Relaxed structures from a DFT study of interstitial H in Si (Fd-3m)

They can include metastable forms, forms that only their symmetry keeps from distorting, and reference structures, such as a clean host or a free molecule. Many lattices were held, and may come from another functional. Learned potentials proposed many of the starting structures, and made any amorphous part.

A supercell with the defect (1 H and 64 Si atoms, charge +1), relaxed in r2SCAN:
65
Lattice="10.8884 0 0 0 0 10.8885 0 -10.8885 0" pbc="T T T"
H 5.442 -5.441 -0.001
Si 0.671 -10.218 0.691
Si 6.124 -10.213 0.682
Si 3.339 -7.549 0.72
Si 8.852 -7.484 0.672
Si 0.675 -4.765 0.682
Si 3.404 -2.037 0.672
Si 8.876 -2.013 0.698
Si 6.362 -4.526 0.897
Si 4.771 -8.861 2.047
Si 10.206 -8.844 2.04
Si 2.028 -6.118 2.047
Si 10.22 -3.399 2.046
Si 2.044 -0.683 2.04
Si 7.49 -0.669 2.046
Si 7.539 -6.145 2.096
Si 4.744 -3.348 2.097
Si 3.398 -10.214 3.407
Si 8.849 -10.203 3.407
Si 0.674 -7.49 3.407
Si 6.112 -7.486 3.411
Si 3.403 -4.777 3.411
Si 8.875 -4.752 3.433
Si 0.686 -2.04 3.407
Si 6.137 -2.013 3.433
Si 2.036 -8.852 4.758
Si 7.486 -8.843 4.761
Si 4.763 -6.126 4.77
Si 10.214 -6.128 4.773
Si 2.046 -3.402 4.761
Si 7.494 -3.394 4.772
Si 4.76 -0.673 4.774
Si 10.211 -0.678 4.762
Si 0.678 -10.211 6.126
Si 6.128 -10.214 6.115
Si 3.395 -7.494 6.116
Si 8.843 -7.486 6.127
Si 0.674 -4.76 6.115
Si 6.126 -4.762 6.118
Si 3.402 -2.046 6.128
Si 8.852 -2.036 6.13
Si 4.752 -8.875 7.456
Si 10.203 -8.849 7.481
Si 2.013 -6.137 7.455
Si 7.486 -6.112 7.478
Si 4.777 -3.403 7.478
Si 10.214 -3.398 7.482
Si 2.04 -0.686 7.481
Si 7.49 -0.674 7.482
Si 3.399 -10.22 8.843
Si 8.844 -10.205 8.849
Si 0.669 -7.49 8.842
Si 6.145 -7.539 8.793
Si 8.861 -4.771 8.841
Si 3.348 -4.744 8.792
Si 0.683 -2.044 8.849
Si 6.118 -2.028 8.841
Si 4.526 -6.362 9.992
Si 2.013 -8.876 10.19
Si 7.484 -8.852 10.217
Si 10.213 -6.124 10.206
Si 2.037 -3.404 10.217
Si 7.55 -3.339 10.168
Si 4.765 -0.675 10.207
Si 10.218 -0.67 10.198

A supercell with the defect (1 H and 64 Si atoms, charge +1), relaxed in HSE06:
65
Lattice="10.8884 0 0 0 0 10.8885 0 -10.8885 0" pbc="T T T"
H 5.442 -5.441 -0.001
Si 0.671 -10.218 0.69
Si 6.124 -10.214 0.682
Si 3.339 -7.549 0.721
Si 8.852 -7.485 0.672
Si 0.675 -4.765 0.682
Si 3.404 -2.036 0.672
Si 8.875 -2.013 0.697
Si 6.361 -4.527 0.899
Si 4.771 -8.861 2.047
Si 10.206 -8.845 2.039
Si 2.028 -6.117 2.047
Si 10.219 -3.398 2.046
Si 2.044 -0.683 2.039
Si 7.49 -0.669 2.046
Si 7.541 -6.147 2.098
Si 4.742 -3.347 2.098
Si 3.398 -10.214 3.407
Si 8.849 -10.203 3.407
Si 0.675 -7.49 3.407
Si 6.112 -7.487 3.412
Si 3.402 -4.777 3.412
Si 8.874 -4.752 3.433
Si 0.685 -2.04 3.407
Si 6.137 -2.013 3.434
Si 2.037 -8.852 4.758
Si 7.487 -8.843 4.761
Si 4.763 -6.126 4.77
Si 10.215 -6.128 4.773
Si 2.045 -3.402 4.761
Si 7.494 -3.395 4.772
Si 4.76 -0.673 4.773
Si 10.211 -0.678 4.762
Si 0.678 -10.211 6.126
Si 6.128 -10.215 6.115
Si 3.395 -7.494 6.116
Si 8.843 -7.487 6.127
Si 0.673 -4.76 6.115
Si 6.126 -4.763 6.118
Si 3.401 -2.045 6.128
Si 8.852 -2.037 6.13
Si 4.752 -8.875 7.455
Si 10.204 -8.849 7.481
Si 2.013 -6.137 7.455
Si 7.487 -6.112 7.476
Si 4.777 -3.402 7.477
Si 10.214 -3.398 7.482
Si 2.04 -0.685 7.481
Si 7.49 -0.675 7.482
Si 3.398 -10.219 8.843
Si 8.844 -10.206 8.849
Si 0.67 -7.49 8.843
Si 6.146 -7.541 8.791
Si 8.861 -4.771 8.842
Si 3.347 -4.743 8.79
Si 0.682 -2.044 8.849
Si 6.117 -2.028 8.842
Si 4.527 -6.361 9.989
Si 2.014 -8.875 10.192
Si 7.485 -8.852 10.216
Si 10.214 -6.124 10.206
Si 2.036 -3.404 10.217
Si 7.55 -3.339 10.168
Si 4.765 -0.675 10.206
Si 10.218 -0.67 10.198

A supercell with the defect (1 H and 64 Si atoms, charge +1), relaxed in PBEsol:
65
Lattice="10.8884 0 0 0 0 10.8885 0 -10.8885 0" pbc="T T T"
Si 0.67 -10.219 0.692
Si 6.123 -10.214 0.682
Si 3.334 -7.554 0.727
Si 8.851 -7.484 0.671
Si 0.674 -4.765 0.682
Si 3.405 -2.037 0.671
Si 8.876 -2.012 0.699
Si 6.374 -4.514 0.903
Si 4.771 -8.864 2.05
Si 10.204 -8.844 2.039
Si 2.024 -6.117 2.049
Si 10.218 -3.4 2.046
Si 2.044 -0.684 2.039
Si 7.489 -0.67 2.046
Si 7.541 -6.147 2.099
Si 4.742 -3.347 2.099
Si 3.397 -10.216 3.409
Si 8.848 -10.204 3.407
Si 0.672 -7.491 3.408
Si 6.11 -7.486 3.412
Si 3.402 -4.779 3.412
Si 8.874 -4.752 3.434
Si 0.685 -2.041 3.407
Si 6.137 -2.013 3.434
Si 2.036 -8.853 4.758
Si 7.487 -8.842 4.76
Si 4.762 -6.127 4.772
Si 10.214 -6.128 4.775
Si 2.047 -3.402 4.76
Si 7.495 -3.394 4.772
Si 4.76 -0.674 4.775
Si 10.211 -0.678 4.762
Si 0.678 -10.211 6.127
Si 6.129 -10.214 6.114
Si 3.394 -7.494 6.117
Si 8.842 -7.487 6.128
Si 0.674 -4.76 6.113
Si 6.126 -4.762 6.117
Si 3.402 -2.046 6.129
Si 8.853 -2.036 6.13
Si 4.752 -8.875 7.455
Si 10.204 -8.848 7.482
Si 2.013 -6.137 7.454
Si 7.487 -6.11 7.477
Si 4.779 -3.402 7.477
Si 10.217 -3.397 7.48
Si 2.041 -0.685 7.482
Si 7.491 -0.672 7.48
Si 3.4 -10.218 8.842
Si 8.844 -10.204 8.849
Si 0.67 -7.489 8.843
Si 6.147 -7.541 8.79
Si 8.864 -4.771 8.839
Si 3.347 -4.742 8.789
Si 0.685 -2.044 8.849
Si 6.118 -2.024 8.839
Si 4.514 -6.374 9.986
Si 2.013 -8.876 10.189
Si 7.484 -8.852 10.217
Si 10.214 -6.124 10.207
Si 2.037 -3.404 10.218
Si 7.554 -3.334 10.161
Si 4.765 -0.675 10.206
Si 10.219 -0.67 10.196
H 5.441 -5.44 10.887

A supercell with the defect (1 H and 64 Si atoms, charge +1), relaxed in RPBE:
65
Lattice="10.8884 0 0 0 0 10.8885 0 -10.8885 0" pbc="T T T"
H 5.442 -5.441 -0.001
Si 0.671 -10.218 0.691
Si 6.124 -10.214 0.682
Si 3.336 -7.552 0.725
Si 8.852 -7.484 0.671
Si 0.675 -4.765 0.682
Si 3.404 -2.037 0.671
Si 8.876 -2.013 0.699
Si 6.369 -4.519 0.901
Si 4.771 -8.863 2.049
Si 10.205 -8.844 2.039
Si 2.026 -6.117 2.049
Si 10.218 -3.4 2.047
Si 2.044 -0.684 2.04
Si 7.489 -0.67 2.046
Si 7.54 -6.147 2.098
Si 4.742 -3.347 2.099
Si 3.397 -10.215 3.408
Si 8.849 -10.203 3.407
Si 0.673 -7.491 3.408
Si 6.111 -7.486 3.411
Si 3.402 -4.777 3.411
Si 8.874 -4.752 3.433
Si 0.685 -2.04 3.407
Si 6.137 -2.013 3.434
Si 2.036 -8.853 4.758
Si 7.487 -8.843 4.76
Si 4.762 -6.126 4.771
Si 10.214 -6.129 4.775
Si 2.046 -3.402 4.761
Si 7.494 -3.394 4.773
Si 4.76 -0.674 4.775
Si 10.211 -0.678 4.762
Si 0.678 -10.211 6.127
Si 6.129 -10.214 6.114
Si 3.394 -7.494 6.116
Si 8.843 -7.487 6.128
Si 0.674 -4.76 6.114
Si 6.126 -4.762 6.118
Si 3.402 -2.046 6.128
Si 8.853 -2.036 6.13
Si 4.752 -8.875 7.455
Si 10.203 -8.849 7.482
Si 2.013 -6.137 7.455
Si 7.487 -6.111 7.477
Si 4.778 -3.402 7.477
Si 10.216 -3.398 7.481
Si 2.04 -0.685 7.482
Si 7.491 -0.673 7.481
Si 3.4 -10.218 8.842
Si 8.844 -10.205 8.849
Si 0.67 -7.489 8.842
Si 6.147 -7.541 8.79
Si 8.863 -4.771 8.84
Si 3.347 -4.742 8.79
Si 0.684 -2.044 8.849
Si 6.118 -2.026 8.84
Si 4.519 -6.369 9.988
Si 2.013 -8.875 10.19
Si 7.484 -8.852 10.217
Si 10.214 -6.124 10.207
Si 2.037 -3.404 10.217
Si 7.553 -3.336 10.164
Si 4.765 -0.675 10.206
Si 10.218 -0.67 10.197
